Relaxed structures from a DFT study of interstitial H near the interface of amorphous SiO2 on amorphous InGaZnO4

They can include metastable forms and reference structures, such as a clean host or a free molecule. Learned potentials proposed many of the starting structures, and made any amorphous part.

A periodic cell (Ga20HIn20O150Si35Zn20, charge -1), relaxed in r2SCAN:
246
Lattice="11 0 0 0 11 0 0 0 26.3236" pbc="T T T"
O 4.762 10.312 0.03
Si 9.323 10.086 0.101
O 7.632 9.982 0.16
O 9.772 0.557 0.438
O 6.729 1.904 0.393
O 1.544 7.488 0.5
Zn 8.84 2.152 0.614
O 4.641 3.75 0.572
Zn 0.454 5.785 0.575
Ga 6.286 0.167 0.716
O 2.157 2.519 0.717
O 2.115 10.451 0.797
In 5.402 5.806 0.919
O 9.549 6.024 0.979
O 6.649 7.475 1.137
O 9.998 9.037 1.168
In 8.636 7.563 1.909
Ga 0.912 8.717 1.901
Zn 2.999 3.89 1.972
In 1.899 1.013 2.189
O 9.039 3.248 2.182
O 1.064 4.742 2.187
O 6.061 10.789 2.478
O 4.3 5.413 2.671
Zn 4.628 9.377 2.692
O 2.703 8.458 2.82
Ga 10.688 3.623 2.857
O 10.95 7.477 3.081
O 0.734 10.251 3.127
O 6.003 2.853 3.156
O 0.444 2.022 3.311
O 3.517 10.931 3.315
O 3.139 2.542 3.432
Zn 7.86 2.495 3.479
Zn 3.664 6.998 3.735
O 8.161 8.548 3.682
Ga 5.559 4.523 3.777
O 7.022 5.641 3.907
Zn 0.803 5.913 3.901
Zn 7.407 10.292 3.856
In 5.039 1.211 3.997
Ga 2.249 9.846 4.14
O 8.559 0.83 4.225
O 5.135 8.224 4.249
O 10.369 4.534 4.499
In 10.643 0.613 4.648
In 9.961 8.185 4.794
O 2.421 6.143 4.93
Zn 6.832 7.409 4.876
Ga 2.56 2.219 5.163
O 6.166 10.892 5.274
O 1.754 0.568 5.381
O 4.772 4.589 5.443
In 8.405 4.944 5.373
O 7.292 3.152 5.573
O 2.653 9.014 5.697
O 10.586 9.847 5.77
O 4.261 1.896 5.908
O 8.6 6.961 5.869
Zn 5.032 9.318 5.958
O 0.198 7.002 6.1
In 7.923 1.232 6.349
O 10.112 1.863 6.303
O 1.871 3.565 6.273
Zn 10.871 3.657 6.322
Ga 3.162 4.987 6.277
Ga 1.902 7.53 6.505
Ga 5.641 3.507 6.724
O 6.21 7.937 6.93
In 1.99 10.492 7.239
O 9.452 4.769 7.29
O 3.03 6.395 7.438
Ga 9.999 6.626 7.498
O 8.162 10.501 7.48
O 6.138 1.826 7.605
Zn 10.034 9.83 7.641
O 4.246 10.144 7.562
Ga 4.508 0.966 7.651
O 6.594 4.91 7.654
O 4.01 3.907 7.896
Ga 7.515 8.819 7.879
O 2.747 1.265 8.199
O 1.579 8.62 8.17
Zn 10.366 1.662 8.332
Zn 5.646 6.596 8.339
O 9.216 8.123 8.295
O 8.494 2.216 8.448
Ga 2.398 3.04 8.438
O 0.32 10.997 8.461
Ga 7.967 4.025 8.588
O 0.561 3.248 8.745
O 0.359 6.158 8.774
Ga 6.832 1.455 9.395
In 2.282 6.959 9.392
O 4.353 7.619 9.483
Ga 10.773 4.673 9.649
O 6.835 9.068 9.592
O 5.038 0.707 9.679
In 4.757 9.604 9.718
Zn 4.847 4.107 9.827
O 6.629 3.288 9.917
O 8.939 4.894 9.926
Zn 0.929 9.643 9.964
O 3.134 3.039 10.238
O 6.265 6.075 10.425
O 3.466 5.56 10.579
O 2.844 10.111 10.728
O 7.676 0.685 10.848
O 10.313 10.313 10.845
In 3.147 1.121 10.945
In 8.363 9.61 10.878
O 1.38 8.002 11.082
Ga 7.916 5.835 11.209
O 0.527 4.968 11.318
Ga 4.768 6.727 11.306
O 9.765 2.514 11.406
Zn 2.357 4.262 11.52
O 8.957 7.287 11.655
Ga 10.57 0.889 11.796
In 7.732 2.659 11.791
O 1.269 1.59 11.941
O 4.756 8.49 12.031
O 5.705 2.506 12.339
In 0.131 6.903 12.334
Zn 10.56 3.834 12.601
O 7.61 4.637 12.584
In 2.689 8.93 12.706
O 7.571 9.464 12.808
O 3.598 1.102 13.035
O 4.561 5.714 13.074
O 9.922 0.058 13.389
O 2.178 6.862 13.383
Si 5.101 1.528 13.519
O 2.445 4.162 13.453
Zn 8.504 7.888 13.539
Ga 5.753 9.191 13.507
O 5.926 0.126 13.631
O 10.233 5.497 13.64
Zn 7.905 0.206 13.671
O 10.399 8.39 13.681
O 1.364 10.163 13.746
In 5.949 4.212 13.881
Si 3.106 5.618 13.886
In 1.89 2.017 13.963
O 8.207 2.097 13.992
O 10.849 2.685 14.131
Si 10.826 9.888 14.125
O 6.639 7.755 14.397
O 4.074 9.203 14.492
O 5.091 2.521 14.769
Si 9.454 2.542 14.957
Si 9.749 5.448 15.181
O 8.645 6.642 15.405
O 9.078 4.021 15.523
O 6.346 5.293 15.525
O 3.401 5.645 15.479
Si 6.991 6.724 15.616
O 10.357 10.027 15.688
O 2.1 2.009 15.944
O 0.024 5.684 16.131
Si 4.054 9.684 16.057
O 9.71 1.545 16.199
O 5.375 10.594 16.245
O 2.739 10.508 16.476
O 7.888 10.757 16.459
Si 9.491 0.004 16.638
O 4.382 3.733 17.041
Si 3.577 5.109 17.003
O 6.644 7.391 17.044
Si 2.465 0.993 17.11
O 4.219 8.456 17.081
Si 6.501 0.176 17.227
O 6.304 1.776 17.378
O 2.079 4.938 17.624
Si 0.569 5.516 17.63
Si 4.955 2.521 17.917
Si 5.249 7.494 17.87
O 3.781 1.408 17.982
O 4.436 6.106 17.957
O 1.266 0.91 18.188
O 9.92 10.756 18.166
O 0.576 7.011 18.265
O 10.571 4.579 18.501
O 6.437 10.493 18.69
Si 10.917 0.71 19.024
O 10.103 2.088 19.232
O 5.712 8.063 19.324
O 5.335 3.102 19.385
O 2.605 8.11 19.6
Si 1.156 7.392 19.71
Si 10.326 3.584 19.756
Si 5.861 9.596 19.893
O 4.338 9.967 20.33
O 0.286 0.045 20.442
O 3.11 4.005 20.417
O 0.164 8.409 20.482
H 7.672 1.286 20.603
Si 4.695 3.842 20.649
O 1.339 6.037 20.561
O 0.64 3.529 20.687
O 9.095 4.101 20.697
O 5.25 5.356 20.854
Si 3.333 8.827 20.866
Si 1.771 4.58 21.083
O 6.716 9.73 21.249
Si 0.605 9.738 21.317
O 4.053 7.659 21.748
O 2.174 9.581 21.706
O 4.949 2.993 22
Si 5.021 6.4 22.066
Si 8.815 3.963 22.285
O 6.495 6.936 22.408
O 7.507 3.097 22.616
O 1.93 4.72 22.678
O 10.821 9.836 22.704
O 8.904 8.053 22.836
Si 6.75 10.363 22.76
O 6.048 0.816 22.888
Si 6.086 2.417 22.99
O 10.149 3.403 23.005
O 8.586 5.43 23.011
O 8.324 10.612 23.103
Si 7.868 6.886 23.216
O 4.382 5.56 23.328
Si 9.432 9.489 23.407
O 6.093 9.346 23.815
Si 2.923 5.07 23.887
O 5.71 2.853 24.515
Si 10.572 3.429 24.575
O 2.361 6.367 24.695
O 0.745 2.343 24.806
O 2.962 3.714 24.788
O 7.59 6.928 24.823
O 9.714 9.435 24.989
O 2.999 0.935 25.11
O 2.833 9.096 25.064
O 10.916 4.921 25.158
O 9.146 3.162 25.339
Si 2.251 2.377 25.424
In 8.704 5.261 25.622
In 6.19 8.46 25.628
Si 2.749 7.585 25.696
Si 3.161 10.488 25.882
Si 5.931 3.209 26.074
O 4.3 7.285 26.178
O 6.859 4.554 26.265

A periodic cell (Ga20HIn20O150Si35Zn20, charge +1), relaxed in r2SCAN:
246
Lattice="11 0 0 0 11 0 0 0 26.3236" pbc="T T T"
O 6.925 4.551 0.018
Si 9.352 10.092 0.136
O 4.787 10.29 0.083
O 7.661 9.977 0.216
O 6.777 1.897 0.447
O 9.815 0.556 0.484
O 1.572 7.494 0.522
Zn 8.887 2.155 0.606
O 4.694 3.746 0.592
Zn 0.481 5.803 0.613
Ga 6.314 0.163 0.749
O 2.204 2.528 0.758
O 2.132 10.447 0.823
In 5.424 5.805 0.914
O 9.572 6.032 1.022
O 6.658 7.481 1.155
O 10.031 9.04 1.198
In 8.644 7.581 1.908
Ga 0.935 8.731 1.908
Zn 3.032 3.898 1.996
In 1.91 1.017 2.204
O 9.091 3.23 2.195
O 1.095 4.748 2.223
O 6.066 10.809 2.514
O 4.327 5.423 2.681
Zn 4.624 9.403 2.681
O 2.726 8.474 2.836
Ga 10.727 3.622 2.881
O 10.989 7.49 3.104
O 6.038 2.861 3.192
O 0.747 10.265 3.154
O 3.52 10.953 3.343
O 0.504 2.04 3.383
Zn 7.887 2.47 3.451
O 3.186 2.563 3.47
Zn 3.689 7.011 3.736
O 8.182 8.562 3.688
Ga 5.575 4.53 3.79
O 7.037 5.647 3.914
Zn 0.819 5.922 3.921
Zn 7.415 10.301 3.87
In 5.04 1.236 4.018
O 8.573 0.834 4.248
O 5.154 8.25 4.24
Ga 2.263 9.852 4.154
O 10.384 4.532 4.518
In 10.655 0.615 4.677
In 9.985 8.189 4.8
O 2.445 6.16 4.95
Zn 6.853 7.426 4.854
Ga 2.555 2.228 5.175
O 6.181 10.93 5.294
O 1.763 0.578 5.431
In 8.424 4.933 5.352
O 4.795 4.607 5.462
O 7.291 3.164 5.633
O 2.684 9.032 5.709
O 10.578 9.85 5.794
O 8.624 6.95 5.858
Zn 5.04 9.361 5.943
O 4.26 1.916 5.954
O 0.233 7 6.105
O 10.096 1.856 6.336
O 1.861 3.58 6.275
Zn 10.864 3.649 6.342
Ga 3.167 4.974 6.274
In 7.906 1.221 6.372
Ga 1.946 7.531 6.492
Ga 5.639 3.492 6.735
O 6.21 7.962 6.884
O 9.425 4.759 7.289
In 2.008 10.492 7.266
O 3.197 6.447 7.409
Ga 10.004 6.611 7.477
O 8.139 10.486 7.515
O 4.253 10.161 7.578
Ga 4.513 0.979 7.685
O 6.138 1.839 7.661
Zn 10.014 9.826 7.66
O 6.494 4.886 7.769
O 3.974 3.934 7.907
Ga 7.51 8.78 7.908
Zn 5.319 6.609 8.032
O 1.593 8.599 8.157
O 2.758 1.271 8.296
Zn 10.361 1.654 8.343
O 9.22 8.095 8.288
O 8.483 2.215 8.506
Ga 2.401 3.065 8.487
O 0.326 10.984 8.472
Ga 7.943 4.026 8.619
O 0.404 6.114 8.724
O 0.558 3.233 8.762
Ga 6.85 1.449 9.45
In 2.265 6.972 9.387
O 4.365 7.631 9.465
O 6.835 9.038 9.621
O 5.053 0.699 9.721
Ga 10.779 4.671 9.651
In 4.773 9.611 9.74
Zn 4.9 4.216 9.806
O 8.944 4.949 9.888
Zn 0.894 9.642 9.969
O 6.617 3.243 10.055
O 3.165 3.087 10.277
O 3.413 5.617 10.586
O 6.207 5.943 10.581
O 2.824 10.094 10.707
In 3.088 1.12 10.826
O 10.228 10.285 10.787
O 7.622 0.67 10.961
In 8.312 9.556 10.957
O 1.355 8.012 11.084
Ga 7.934 5.859 11.176
O 0.523 4.967 11.321
Ga 4.742 6.792 11.251
O 9.709 2.536 11.396
Zn 2.389 4.283 11.584
Ga 10.448 0.876 11.698
O 8.933 7.324 11.671
O 1.191 1.48 11.82
In 7.692 2.624 11.903
O 4.769 8.548 11.995
In 0.15 6.889 12.353
Zn 10.569 3.829 12.603
O 7.759 4.655 12.579
In 2.683 8.944 12.672
O 3.57 1.123 12.933
O 5.707 2.678 12.857
O 7.557 9.44 12.918
O 4.512 5.875 13.075
O 9.895 0.046 13.351
O 2.142 6.941 13.446
O 2.466 4.232 13.49
Ga 5.746 9.134 13.532
Zn 8.524 7.851 13.591
O 5.879 0.115 13.676
Si 4.976 1.451 13.664
In 6.014 4.568 13.687
O 10.28 5.5 13.668
O 10.423 8.399 13.674
O 1.353 10.243 13.719
Zn 7.88 0.179 13.774
In 1.685 1.581 13.872
Si 3.072 5.683 13.925
O 8.176 2.072 14.045
O 10.814 2.632 14.087
Si 10.81 9.902 14.104
O 6.607 7.64 14.404
O 4.061 9.13 14.47
Si 9.451 2.53 14.969
O 4.618 2.043 15.122
Si 9.806 5.442 15.209
O 8.668 6.623 15.412
O 9.13 4.016 15.539
O 6.403 5.197 15.533
O 3.477 5.688 15.505
Si 7.018 6.663 15.649
O 10.402 10.048 15.676
O 1.736 1.66 15.857
Si 4.02 9.497 16.066
O 9.661 1.531 16.216
O 0.06 5.707 16.17
O 5.369 10.364 16.309
O 7.9 10.647 16.375
O 2.659 10.252 16.459
Si 9.487 10.981 16.624
Si 4.774 2.197 16.735
Si 2.299 0.744 17.026
O 4.498 3.736 17.032
Si 3.635 5.092 17.014
O 4.189 8.245 17.048
O 6.266 1.658 17.118
O 6.669 7.305 17.08
Si 6.527 0.053 17.186
O 3.714 1.329 17.575
O 2.138 4.868 17.592
Si 0.647 5.504 17.654
Si 5.274 7.42 17.916
O 4.52 5.998 18.041
O 9.854 10.744 18.165
O 1.292 0.687 18.278
O 0.723 6.992 18.297
O 10.659 4.559 18.522
O 6.551 10.539 18.711
H 5.94 3.84 18.788
Si 10.886 0.63 19.059
O 10.168 2.064 19.247
O 5.748 8.102 19.31
O 5.819 3.336 19.596
O 2.727 8.126 19.657
Si 10.438 3.558 19.776
Si 1.31 7.344 19.752
Si 5.925 9.627 19.894
O 4.411 10.037 20.312
O 3.257 3.843 20.354
O 1.562 5.954 20.514
O 0.128 10.945 20.486
O 0.296 8.304 20.571
O 0.764 3.478 20.684
Si 4.83 3.94 20.71
O 9.212 4.088 20.715
O 5.092 5.529 20.924
Si 3.398 8.928 20.905
Si 1.95 4.486 21.044
O 6.785 9.768 21.245
Si 0.633 9.693 21.357
O 2.222 9.723 21.67
O 4.107 7.837 21.89
O 5.07 3.11 22.075
Si 5.02 6.529 22.175
Si 8.91 3.964 22.3
O 6.538 6.985 22.432
O 7.648 3.012 22.58
O 2.128 4.669 22.637
O 6.132 0.846 22.835
O 10.906 9.759 22.776
Si 6.818 10.379 22.771
O 8.952 8.036 22.876
Si 6.195 2.442 23.014
O 10.257 3.451 23.029
O 8.591 5.41 23.029
O 8.403 10.611 23.079
Si 7.904 6.881 23.244
Si 9.485 9.472 23.438
O 4.457 5.673 23.46
Si 2.996 5.084 23.919
O 6.157 9.398 23.852
O 5.848 2.86 24.547
Si 10.631 3.444 24.607
O 2.352 6.364 24.706
O 3.021 3.733 24.834
O 0.8 2.36 24.854
O 7.614 6.918 24.852
O 9.719 9.439 25.026
O 2.859 9.101 25.085
O 3.055 0.945 25.161
O 10.95 4.934 25.211
O 9.186 3.165 25.336
Si 2.309 2.392 25.461
In 6.216 8.462 25.642
In 8.748 5.264 25.651
Si 2.765 7.582 25.702
Si 3.187 10.484 25.912
Si 6.002 3.209 26.117
O 4.319 7.28 26.183

A periodic cell (Ga20HIn20O150Si35Zn20, charge -1), relaxed in r2SCAN:
246
Lattice="11 0 0 0 11 0 0 0 26.3236" pbc="T T T"
O 6.891 4.551 -0.002
O 4.782 10.313 0.03
Si 9.323 10.063 0.128
O 7.636 9.982 0.185
O 9.806 0.536 0.403
O 6.771 1.894 0.418
O 1.539 7.504 0.504
Zn 8.882 2.13 0.604
O 4.667 3.721 0.576
Zn 0.478 5.795 0.614
Ga 6.295 0.166 0.745
O 2.166 2.534 0.746
O 2.138 10.478 0.804
In 5.396 5.802 0.933
O 9.578 6.017 1.035
O 6.667 7.457 1.14
O 9.989 9.028 1.208
Ga 0.886 8.706 1.939
Zn 2.998 3.9 2.006
In 8.638 7.539 1.975
In 1.897 1.016 2.209
O 9.068 3.227 2.17
O 1.077 4.748 2.217
O 6.05 10.805 2.502
O 4.287 5.407 2.679
Zn 4.606 9.392 2.687
O 2.662 8.462 2.836
Ga 10.701 3.62 2.873
O 10.925 7.476 3.119
O 0.72 10.266 3.142
O 6.022 2.871 3.177
O 3.505 10.937 3.336
O 0.469 2.032 3.366
O 3.162 2.549 3.459
Zn 7.872 2.475 3.458
Zn 3.652 7.005 3.726
O 8.152 8.555 3.731
Ga 5.563 4.538 3.79
O 7.027 5.661 3.9
Zn 0.784 5.916 3.936
Zn 7.388 10.299 3.882
In 5.025 1.239 4.007
O 8.554 0.829 4.24
O 5.116 8.237 4.217
Ga 2.234 9.853 4.156
O 10.364 4.527 4.513
In 10.632 0.61 4.683
In 9.954 8.189 4.846
Zn 6.813 7.42 4.867
O 2.415 6.16 4.951
Ga 2.542 2.233 5.176
O 6.142 10.927 5.293
O 1.754 0.581 5.418
In 8.405 4.936 5.358
O 4.782 4.617 5.464
O 7.267 3.16 5.639
O 2.687 9.03 5.709
O 10.647 9.835 5.811
O 8.601 6.949 5.923
Zn 4.993 9.356 5.926
O 4.25 1.925 5.953
O 0.212 6.983 6.133
O 10.066 1.853 6.342
O 1.842 3.577 6.279
Zn 10.844 3.643 6.336
Ga 3.147 4.974 6.271
In 7.873 1.212 6.373
Ga 1.926 7.534 6.493
Ga 5.624 3.491 6.738
O 6.169 7.95 6.851
O 9.403 4.736 7.311
In 1.993 10.497 7.258
O 3.174 6.444 7.411
O 8.155 10.443 7.441
Ga 9.978 6.601 7.511
O 4.24 10.166 7.586
Ga 4.509 0.983 7.673
O 6.128 1.837 7.691
Zn 10.019 9.813 7.664
O 6.476 4.872 7.792
O 3.958 3.936 7.907
Ga 7.495 8.759 7.852
Zn 5.289 6.603 8.01
O 1.585 8.596 8.166
O 2.765 1.269 8.315
Zn 10.348 1.648 8.339
O 9.198 8.094 8.347
Ga 2.39 3.064 8.494
O 0.325 10.988 8.473
O 8.464 2.178 8.556
Ga 7.945 4.008 8.606
O 0.548 3.216 8.78
O 0.369 6.107 8.764
In 2.248 6.95 9.388
Ga 6.841 1.438 9.516
O 4.348 7.627 9.463
O 6.814 9.062 9.562
Ga 10.769 4.642 9.678
In 4.755 9.61 9.719
O 5.07 0.692 9.773
Zn 4.895 4.231 9.78
O 8.928 4.908 9.921
Zn 0.914 9.631 9.948
O 6.605 3.248 10.078
O 3.166 3.088 10.286
O 3.42 5.615 10.603
O 6.207 5.963 10.594
O 2.814 10.093 10.713
In 3.091 1.119 10.822
In 8.364 9.429 10.847
O 10.239 10.262 10.763
O 7.666 0.694 11.079
O 1.354 8.001 11.095
Ga 7.93 5.874 11.166
Ga 4.733 6.81 11.239
O 0.545 4.959 11.335
O 9.75 2.567 11.395
Ga 10.439 0.873 11.637
Zn 2.414 4.278 11.599
O 8.966 7.315 11.648
O 1.187 1.457 11.827
In 7.73 2.743 11.876
O 4.749 8.551 12.003
In 0.145 6.874 12.35
Zn 10.668 3.796 12.631
O 7.736 4.729 12.619
In 2.67 8.939 12.655
O 7.514 9.391 12.79
O 3.561 1.122 12.949
O 5.703 2.689 12.862
O 4.493 5.921 13.107
O 9.895 0.045 13.306
Zn 7.851 0.246 13.318
O 2.459 4.261 13.509
O 2.11 6.964 13.491
Ga 5.743 9.148 13.513
Zn 8.499 7.871 13.563
O 5.88 0.114 13.661
Si 4.978 1.454 13.657
In 5.971 4.585 13.681
O 10.282 5.476 13.672
O 10.39 8.389 13.67
O 1.332 10.22 13.748
In 1.657 1.489 13.879
Si 3.052 5.711 13.942
O 8.175 2.069 13.984
O 10.822 2.601 14.123
Si 10.771 9.896 14.084
O 6.641 7.699 14.451
O 4.063 9.139 14.48
Si 9.422 2.497 14.944
O 4.627 2.033 15.127
Si 9.792 5.409 15.203
O 8.672 6.596 15.438
O 9.109 3.986 15.529
O 6.373 5.226 15.529
O 3.454 5.706 15.53
Si 7.028 6.672 15.661
O 10.361 10.039 15.655
O 1.736 1.632 15.871
Si 4.024 9.493 16.07
O 9.595 1.508 16.209
O 0.054 5.661 16.167
O 5.35 10.381 16.336
O 2.662 10.232 16.498
O 7.882 10.582 16.492
Si 9.456 10.958 16.621
Si 4.782 2.195 16.731
Si 2.313 0.733 17.043
O 4.499 3.737 17.033
Si 3.632 5.092 17.02
O 4.204 8.232 17.045
O 6.271 1.664 17.131
O 6.685 7.284 17.114
Si 6.512 0.054 17.218
O 3.724 1.335 17.583
O 2.138 4.857 17.613
Si 0.641 5.482 17.647
Si 5.279 7.411 17.922
O 4.514 5.993 18.058
O 9.905 10.719 18.146
O 1.332 0.691 18.32
O 0.704 6.976 18.284
O 10.655 4.543 18.524
H 5.868 3.823 18.757
O 6.484 10.573 18.758
Si 10.905 0.613 19.054
O 10.174 2.042 19.234
O 5.727 8.104 19.322
O 5.797 3.338 19.584
Si 1.282 7.333 19.741
O 2.699 8.116 19.658
Si 10.429 3.534 19.769
Si 5.891 9.625 19.918
O 3.235 3.837 20.349
O 4.377 10.02 20.351
O 1.53 5.942 20.503
O 0.117 10.934 20.491
O 0.264 8.291 20.559
O 0.749 3.464 20.688
Si 4.809 3.928 20.706
O 9.189 4.047 20.691
O 5.071 5.514 20.929
Si 3.365 8.902 20.921
Si 1.93 4.48 21.043
O 6.767 9.756 21.256
Si 0.601 9.673 21.36
O 2.187 9.689 21.686
O 4.068 7.805 21.896
O 5.051 3.083 22.058
Si 4.999 6.511 22.184
Si 8.884 3.946 22.28
O 6.512 6.982 22.423
O 7.625 2.988 22.56
O 2.114 4.68 22.629
O 6.111 0.83 22.839
O 8.923 8.024 22.842
O 10.872 9.741 22.774
Si 6.796 10.361 22.785
Si 6.174 2.427 23.013
O 10.229 3.443 23.014
O 8.562 5.404 22.953
O 8.382 10.596 23.093
Si 7.885 6.861 23.226
Si 9.454 9.443 23.443
O 4.444 5.652 23.463
O 6.135 9.367 23.846
Si 2.97 5.095 23.924
O 5.825 2.86 24.533
Si 10.606 3.45 24.597
O 2.333 6.394 24.677
O 0.78 2.366 24.826
O 2.988 3.747 24.83
O 7.612 6.891 24.829
O 9.689 9.373 25.024
O 3.036 0.963 25.126
O 2.839 9.116 25.07
O 10.933 4.941 25.186
O 9.169 3.165 25.33
Si 2.281 2.398 25.456
In 8.727 5.259 25.692
Si 2.741 7.601 25.699
In 6.205 8.452 25.657
Si 3.178 10.505 25.894
Si 5.979 3.203 26.111
O 4.291 7.283 26.179

A periodic cell (Ga20HIn20O150Si35Zn20, charge +1), relaxed in r2SCAN:
246
Lattice="11 0 0 0 11 0 0 0 26.3236" pbc="T T T"
O 6.918 4.556 0.006
Si 9.351 10.096 0.125
O 4.788 10.294 0.065
O 7.66 9.98 0.201
O 6.776 1.901 0.449
O 9.814 0.558 0.483
O 1.564 7.498 0.513
Zn 8.884 2.156 0.602
O 4.691 3.746 0.591
Zn 0.474 5.806 0.607
Ga 6.312 0.165 0.74
O 2.199 2.533 0.752
O 2.135 10.454 0.815
In 5.416 5.808 0.906
O 9.564 6.034 1.012
O 6.647 7.487 1.147
O 10.026 9.038 1.185
In 8.634 7.586 1.894
Ga 0.927 8.729 1.901
Zn 3.024 3.901 1.991
In 1.904 1.019 2.196
O 9.082 3.234 2.189
O 1.086 4.75 2.216
O 6.058 10.807 2.503
O 4.317 5.425 2.673
Zn 4.616 9.402 2.675
O 2.719 8.475 2.828
Ga 10.719 3.623 2.873
O 10.981 7.49 3.096
O 0.738 10.264 3.143
O 6.027 2.861 3.187
O 3.513 10.953 3.337
O 0.495 2.04 3.374
Zn 7.876 2.471 3.441
O 3.175 2.563 3.462
Zn 3.679 7.012 3.731
O 8.173 8.562 3.677
Ga 5.563 4.531 3.783
O 7.025 5.647 3.905
Zn 0.808 5.922 3.916
Zn 7.407 10.302 3.859
In 5.031 1.236 4.012
Ga 2.254 9.854 4.145
O 8.563 0.837 4.238
O 5.145 8.25 4.236
O 10.375 4.53 4.511
In 10.645 0.616 4.667
Zn 6.845 7.427 4.845
In 9.974 8.189 4.788
O 2.434 6.158 4.943
Ga 2.541 2.224 5.167
In 8.414 4.931 5.34
O 6.175 10.929 5.285
O 1.75 0.573 5.421
O 4.782 4.607 5.455
O 7.281 3.165 5.627
O 2.668 9.031 5.7
O 8.614 6.948 5.846
O 10.554 9.852 5.786
O 4.245 1.913 5.944
Zn 5.034 9.364 5.935
O 0.223 7.001 6.093
O 10.09 1.848 6.334
O 1.847 3.577 6.266
Zn 10.85 3.643 6.335
Ga 3.153 4.969 6.267
In 7.9 1.219 6.362
Ga 1.936 7.53 6.483
Ga 5.626 3.49 6.726
O 6.201 7.963 6.879
O 9.415 4.758 7.278
In 1.988 10.489 7.259
O 3.19 6.446 7.399
Ga 9.992 6.61 7.463
O 8.115 10.489 7.526
O 6.121 1.832 7.641
O 4.24 10.153 7.568
Ga 4.492 0.974 7.678
Zn 9.994 9.827 7.652
O 6.476 4.885 7.764
O 3.959 3.932 7.9
Ga 7.496 8.777 7.915
Zn 5.288 6.605 7.998
O 1.584 8.596 8.147
O 2.736 1.267 8.277
O 9.21 8.093 8.278
Zn 10.348 1.65 8.35
O 8.469 2.214 8.486
Ga 2.389 3.058 8.481
O 0.307 10.974 8.474
Ga 7.925 4.021 8.608
O 0.397 6.114 8.709
O 0.547 3.233 8.765
Ga 6.832 1.438 9.415
In 2.253 6.981 9.38
O 4.366 7.615 9.463
Ga 10.763 4.678 9.635
O 6.83 9.021 9.634
O 5.029 0.696 9.701
In 4.764 9.604 9.73
Zn 4.888 4.202 9.809
O 8.928 4.954 9.868
O 6.607 3.228 10.038
Zn 0.883 9.654 9.982
O 3.159 3.084 10.27
O 3.371 5.621 10.591
O 6.182 5.892 10.635
O 2.82 10.094 10.7
In 3.084 1.118 10.847
O 10.24 10.311 10.829
O 7.577 0.646 10.921
In 8.313 9.581 10.958
O 1.345 8.008 11.081
Ga 7.929 5.855 11.168
O 0.461 4.969 11.329
Ga 4.717 6.775 11.252
O 9.68 2.503 11.387
Zn 2.31 4.282 11.535
O 8.916 7.325 11.664
Ga 10.492 0.89 11.771
O 1.21 1.558 11.845
In 7.665 2.567 11.881
O 4.752 8.525 11.997
In 0.131 6.906 12.358
Zn 10.36 3.896 12.576
O 7.822 4.613 12.556
In 2.672 8.925 12.675
O 5.717 2.685 12.844
O 3.568 1.174 12.946
O 7.549 9.457 12.92
O 4.496 5.802 13.07
O 9.896 0.058 13.392
O 2.133 6.867 13.425
O 2.45 4.153 13.473
Ga 5.742 9.131 13.519
Zn 8.515 7.863 13.586
O 5.87 0.122 13.679
Si 4.984 1.466 13.664
In 6.068 4.57 13.668
O 10.24 5.54 13.688
O 10.395 8.404 13.685
O 1.359 10.191 13.675
Zn 7.883 0.163 13.847
In 1.766 1.969 13.854
Si 3.064 5.622 13.917
O 8.155 2.073 14.057
O 10.767 2.707 14.059
Si 10.836 9.905 14.106
O 6.613 7.616 14.367
O 4.07 9.105 14.466
Si 9.431 2.549 14.97
O 4.643 2.091 15.117
Si 9.784 5.456 15.235
O 6.392 5.2 15.526
O 3.449 5.62 15.497
O 8.655 6.635 15.468
O 9.098 4.03 15.555
Si 7.004 6.668 15.646
O 10.436 10.05 15.688
O 1.748 1.737 15.828
Si 4.006 9.514 16.049
O 9.674 1.539 16.203
O 0.061 5.694 16.174
O 5.371 10.362 16.293
O 7.908 10.657 16.337
O 2.649 10.296 16.395
Si 9.503 10.987 16.608
Si 4.786 2.202 16.737
Si 2.289 0.781 16.974
Si 3.623 5.074 17.023
O 6.273 1.65 17.116
O 4.515 3.736 17.071
O 6.615 7.337 17.052
O 4.139 8.28 17.062
Si 6.535 0.045 17.167
O 3.711 1.33 17.55
O 2.128 4.843 17.602
Si 0.644 5.5 17.659
Si 5.232 7.443 17.906
O 4.487 6.018 18.029
O 1.266 0.713 18.215
O 9.833 10.758 18.159
O 0.739 6.991 18.29
O 10.645 4.572 18.531
O 6.564 10.522 18.689
H 5.923 3.822 18.786
Si 10.884 0.643 19.035
O 10.162 2.072 19.247
O 5.729 8.104 19.303
O 5.824 3.337 19.61
Si 1.319 7.348 19.747
O 2.736 8.13 19.657
Si 10.429 3.564 19.781
Si 5.925 9.629 19.882
O 3.253 3.837 20.347
O 4.415 10.048 20.306
O 1.568 5.957 20.51
O 0.16 10.952 20.452
O 0.302 8.309 20.561
O 0.757 3.485 20.684
Si 4.823 3.942 20.712
O 9.202 4.092 20.719
O 5.073 5.533 20.921
Si 3.404 8.937 20.904
Si 1.95 4.487 21.039
O 6.788 9.77 21.231
Si 0.64 9.702 21.34
O 2.226 9.727 21.669
O 4.114 7.849 21.891
O 5.061 3.119 22.083
Si 5.019 6.535 22.172
Si 8.904 3.968 22.304
O 6.542 6.98 22.419
O 7.639 3.02 22.586
O 2.132 4.671 22.631
O 10.897 9.78 22.75
O 6.126 0.849 22.819
Si 6.813 10.381 22.758
O 8.953 8.043 22.869
Si 6.188 2.443 23.014
O 10.252 3.451 23.027
O 8.593 5.415 23.036
O 8.396 10.617 23.071
Si 7.904 6.888 23.239
Si 9.483 9.482 23.424
O 4.457 5.683 23.46
O 6.152 9.396 23.836
Si 2.995 5.091 23.915
O 5.84 2.848 24.549
Si 10.629 3.446 24.605
O 2.346 6.372 24.695
O 0.8 2.363 24.847
O 3.019 3.742 24.833
O 7.61 6.928 24.846
O 9.727 9.454 25.011
O 2.854 9.107 25.076
O 3.054 0.953 25.153
O 10.947 4.937 25.205
O 9.185 3.167 25.334
Si 2.308 2.398 25.455
In 8.742 5.267 25.64
In 6.206 8.468 25.631
Si 2.758 7.588 25.693
Si 3.186 10.49 25.902
Si 5.998 3.209 26.115
O 4.311 7.285 26.176
